Relaxed surfaces of Hf3Te4Rh4 (P-43m)

Miller indices refer to the conventional cell with roughly a = 6.2 Å. A slab's termination, or an adsorbate's site, needn't be the most stable one. Unless it was free, the lattice is the bulk crystal's, which may come from another functional.

A (110) slab (9 Hf, 12 Rh and 12 Te atoms), relaxed in r2SCAN with the first 11 atoms held:
33
Lattice="6.2667 0 0 0 8.8625 0 0 0 26.2004" pbc="T T F"
Rh 1.653 4.431 11.931
Te 0 2.216 12.054
Hf 3.133 2.216 12.054
Te 0 6.647 12.054
Hf 3.133 6.647 12.054
Rh 1.653 0 12.176
Hf 0 0 14.269
Te 3.133 0 14.269
Rh 4.614 2.093 14.269
Te 3.133 4.431 14.269
Rh 4.614 6.769 14.269
Te 6.211 2.182 7.48
Te 6.211 6.681 7.48
Hf 3.128 2.157 7.714
Hf 3.128 6.705 7.714
Rh 1.647 4.431 7.755
Rh 1.695 0 7.913
Rh 4.601 2.326 9.83
Hf 0.008 4.431 9.783
Te 3.141 4.431 9.832
Rh 4.601 6.536 9.83
Te 3.246 0 9.928
Rh 1.624 0 16.344
Te 0.032 2.198 16.443
Te 0.032 6.664 16.443
Hf 3.142 2.246 16.529
Hf 3.142 6.616 16.529
Rh 1.629 4.431 16.614
Rh 4.649 2.396 18.514
Hf 6.163 4.431 18.531
Rh 4.649 6.466 18.514
Te 3.203 0 18.64
Te 2.964 4.431 18.97

A (100) slab (12 Hf, 16 Rh and 16 Te atoms), relaxed in r2SCAN:
44
Lattice="6.2667 0 0 0 12.5335 0 0 0 27.5335" pbc="T T F"
Te 0.134 9.223 7.462
Te 3.389 12.353 7.535
Hf 3.146 9.561 7.659
Rh 4.56 7.973 9.162
Rh 1.663 10.871 9.218
Rh 4.832 1.49 9.279
Rh 1.482 4.792 9.313
Te 3.194 3.154 10.393
Hf 3.241 0.025 10.597
Hf 6.251 9.404 10.612
Hf 0.044 3.163 10.698
Hf 3.036 6.258 10.685
Te 6.144 6.331 10.67
Te 3.101 9.384 10.713
Te 0.105 12.498 10.743
Rh 1.743 1.691 12.075
Rh 4.578 4.618 12.113
Rh 4.629 10.864 12.135
Rh 1.603 7.927 12.167
Te 3.169 0.007 13.747
Te 0.028 3.133 13.735
Hf 3.157 3.142 13.697
Te 3.098 6.273 13.787
Hf 3.109 9.408 13.836
Te 6.239 9.4 13.798
Rh 4.664 1.661 15.367
Rh 1.637 4.597 15.398
Rh 1.689 10.885 15.421
Rh 4.524 7.957 15.459
Te 3.166 3.117 16.82
Te 6.162 6.231 16.79
Hf 6.223 9.429 16.836
Hf 3.231 12.525 16.848
Te 0.123 0.064 16.864
Hf 0.016 3.137 16.922
Hf 3.026 6.292 16.936
Te 3.073 9.42 17.14
Rh 4.785 11.059 18.22
Rh 4.604 4.605 18.315
Rh 1.434 7.757 18.255
Rh 1.707 1.707 18.371
Hf 3.121 3.295 19.875
Te 2.878 6.087 19.998
Te 6.133 2.957 20.071

A (210) slab (12 Hf, 16 Rh and 16 Te atoms), relaxed in r2SCAN with the first 18 atoms held:
44
Lattice="6.2667 0 0 0 14.0128 0 0 0 26.7949" pbc="T T F"
Rh 4.614 10.626 11.042
Te 0 5.605 11.704
Hf 3.133 5.605 11.704
Hf 0 12.612 11.704
Te 3.133 12.612 11.704
Rh 4.614 0.585 12.366
Rh 1.653 7.668 12.52
Te 3.133 2.803 13.105
Te 0 9.809 13.105
Hf 3.133 9.809 13.105
Rh 1.653 11.95 13.69
Rh 4.614 5.02 13.844
Te 0 0 14.506
Hf 3.133 0 14.506
Hf 0 7.006 14.506
Te 3.133 7.006 14.506
Rh 4.614 8.992 15.168
Rh 1.653 2.063 15.323
Te 3.297 13.783 7.625
Rh 4.644 2.161 8.427
Te 2.914 4.247 8.63
Te 0.052 11.144 8.896
Hf 3.107 11.27 9.001
Hf 6.113 4.115 9.074
Rh 4.567 6.053 9.72
Rh 1.616 13.268 9.778
Te 3.13 8.435 10.231
Te 0.024 1.373 10.347
Hf 3.133 1.434 10.269
Rh 1.62 3.542 10.89
Te 3.184 11.191 15.784
Te 0.099 4.246 15.886
Hf 3.189 4.165 15.895
Rh 1.659 6.415 16.508
Rh 4.48 13.384 16.608
Hf 6.186 1.302 17.193
Hf 3.083 8.498 17.223
Te 3.041 1.45 17.526
Te 6.118 8.288 17.487
Rh 1.494 10.509 17.582
Rh 4.771 3.373 17.74
Hf 2.849 12.484 18.442
Te 5.857 12.286 18.885
Rh 1.279 0.28 19.101

A (310) slab (18 Hf, 24 Rh and 24 Te atoms), relaxed in r2SCAN with the first 32 atoms held:
66
Lattice="6.2667 0 0 0 19.8171 0 0 0 27.7718" pbc="T T F"
Rh 4.614 19.708 11.409
Te 0 4.954 11.463
Hf 3.133 4.954 11.463
Rh 4.614 10.018 11.518
Te 0 14.863 11.463
Hf 3.133 14.863 11.463
Rh 1.653 16.899 12.345
Te 3.133 1.982 12.454
Hf 0 11.89 12.454
Te 3.133 11.89 12.454
Rh 1.653 6.881 12.564
Te 0 8.918 13.445
Hf 3.133 8.918 13.445
Rh 4.614 13.763 13.39
Te 0 18.826 13.445
Hf 3.133 18.826 13.445
Rh 4.614 4.073 13.5
Rh 1.653 10.954 14.327
Hf 0 5.945 14.436
Te 3.133 5.945 14.436
Te 3.133 15.854 14.436
Rh 1.653 0.936 14.545
Te 0 2.973 15.427
Hf 3.133 2.973 15.427
Rh 4.614 7.817 15.372
Te 0 12.881 15.427
Hf 3.133 12.881 15.427
Rh 4.614 17.945 15.482
Rh 1.653 5.009 16.308
Hf 0 0 16.418
Te 3.133 0 16.418
Te 3.133 9.909 16.418
Te 6.164 16.904 7.403
Hf 3.123 16.704 7.692
Rh 4.602 2.091 7.768
Te 2.832 4.071 8.217
Te 3.096 13.84 8.452
Rh 1.706 18.674 8.596
Hf 6.06 3.839 8.706
Te 0.049 0.895 9.418
Te 6.23 10.915 9.431
Hf 3.14 1.038 9.505
Rh 4.545 5.702 9.564
Hf 3.16 10.919 9.591
Rh 4.606 15.932 9.575
Rh 1.61 3.006 10.374
Te 3.086 8.011 10.364
Hf 0.006 17.808 10.438
Te 3.158 17.846 10.502
Rh 1.654 12.812 10.593
Rh 1.669 14.763 16.53
Rh 4.652 1.962 17.21
Hf 3.142 6.887 17.413
Rh 4.471 11.973 17.445
Te 0.016 16.827 17.399
Hf 3.145 16.78 17.351
Te 6.187 6.851 17.505
Rh 1.536 8.962 18.12
Rh 1.601 18.717 18.159
Te 3.259 4.086 18.346
Hf 6.167 13.764 18.302
Te 3.013 13.869 18.649
Rh 4.712 15.751 19.122
Hf 2.855 10.812 19.206
Te 5.85 10.561 19.563
Rh 1.243 12.535 20.065

A (310) slab (36 Hf, 48 Rh and 48 Te atoms), relaxed in r2SCAN:
132
Lattice="12.5335 0 0 0 19.8171 0 0 0 26.8903" pbc="T T F"
Te 11.482 15.143 7.255
Te 2.686 17.797 7.414
Te 3.371 7.794 7.549
Rh 7.658 13.138 7.796
Hf 12.394 17.727 8.001
Rh 0.96 13.773 8.292
Te 6.029 15.14 8.347
Te 6.508 4.985 8.354
Te 12.294 5.137 8.361
Hf 3.282 5.076 8.532
Hf 3.111 15.009 8.641
Hf 9.424 4.784 8.673
Rh 4.769 10.068 8.686
Rh 4.212 19.678 8.671
Rh 11.141 9.914 8.78
Hf 9.081 14.874 8.848
Rh 11.154 19.705 9.017
Te 9.427 11.818 9.198
Te 9.392 1.937 9.295
Te 3.018 2.178 9.305
Te 3.058 12.036 9.278
Rh 1.708 6.791 9.567
Rh 8.097 6.91 9.581
Hf 6.28 12.026 9.593
Rh 1.502 16.747 9.605
Hf 12.525 11.861 9.662
Rh 7.79 16.637 10.021
Te 6.218 18.874 10.259
Rh 4.736 4.171 10.414
Hf 3.29 8.938 10.36
Te 6.449 8.975 10.404
Hf 9.58 8.985 10.539
Rh 10.853 13.721 10.477
Rh 4.623 13.814 10.483
Hf 9.363 18.668 10.514
Hf 3.062 18.774 10.452
Rh 10.897 3.987 10.561
Te 0.194 8.846 10.553
Te 0.039 18.655 10.806
Hf 6.386 5.996 11.33
Rh 1.795 10.944 11.33
Rh 8.067 11.001 11.339
Hf 0.076 5.881 11.411
Rh 7.977 0.88 11.478
Te 3.234 5.982 11.453
Te 9.535 5.979 11.478
Rh 1.601 0.948 11.579
Te 3.151 15.823 11.577
Te 9.596 15.823 11.665
Hf 3.165 2.963 12.249
Te 6.342 2.985 12.323
Rh 4.753 7.842 12.328
Hf 9.426 2.914 12.405
Rh 11.005 7.822 12.448
Hf 3.211 12.86 12.435
Te 0.044 2.982 12.514
Hf 9.505 12.844 12.458
Te 0.097 12.851 12.51
Te 6.371 12.928 12.46
Rh 4.645 17.923 12.475
Rh 10.909 17.912 12.72
Rh 1.736 5.018 13.273
Rh 7.967 5.038 13.253
Hf 6.297 19.766 13.279
Te 3.266 9.898 13.404
Te 3.141 19.811 13.416
Te 9.407 0.006 13.474
Te 9.533 9.919 13.486
Hf 0.03 0.051 13.611
Rh 1.701 14.779 13.637
Rh 8.003 14.799 13.617
Rh 4.642 1.905 14.17
Rh 10.912 1.894 14.415
Te 0.105 6.889 14.43
Hf 3.239 6.974 14.433
Te 6.363 6.966 14.38
Rh 4.738 11.996 14.442
Te 6.311 16.835 14.376
Hf 9.478 6.957 14.456
Hf 3.159 16.904 14.485
Rh 11.02 11.975 14.562
Te 0.075 16.832 14.567
Hf 9.432 16.854 14.642
Te 3.33 3.994 15.225
Te 9.418 3.994 15.314
Rh 7.868 18.87 15.312
Te 3.268 13.838 15.412
Te 9.501 13.835 15.438
Rh 1.711 18.937 15.413
Hf 6.343 13.936 15.479
Rh 1.801 8.816 15.551
Rh 8.061 8.873 15.56
Hf 0.119 13.821 15.561
Te 6.305 1.162 16.085
Te 6.461 10.971 16.338
Rh 4.63 15.83 16.329
Hf 9.328 1.043 16.438
Hf 3.096 1.149 16.376
Rh 10.889 6.003 16.408
Rh 4.586 6.096 16.413
Hf 3.313 10.832 16.351
Te 0.183 10.842 16.486
Hf 9.556 10.879 16.531
Rh 11.003 15.646 16.476
Te 12.485 0.943 16.631
Rh 1.523 3.18 16.869
Hf 6.258 7.956 17.229
Rh 7.769 3.07 17.286
Hf 0.013 7.791 17.297
Rh 1.831 12.907 17.309
Rh 7.975 13.026 17.323
Te 9.325 7.781 17.612
Te 9.284 17.639 17.586
Te 3.125 17.88 17.595
Te 3.16 7.999 17.692
Rh 4.887 0.113 17.874
Hf 2.814 4.944 18.042
Rh 4.874 9.903 18.111
Rh 10.479 0.139 18.22
Hf 9.378 4.808 18.249
Rh 11.036 9.75 18.204
Hf 3.157 15.033 18.217
Hf 9.549 14.741 18.359
Te 12.295 4.677 18.544
Te 6.027 14.68 18.53
Te 0.242 14.832 18.536
Rh 7.226 6.044 18.598
Hf 6.127 2.09 18.889
Rh 1.391 6.679 19.094
Te 9.638 12.023 19.342
Te 8.952 2.021 19.476
Te 5.216 4.674 19.635
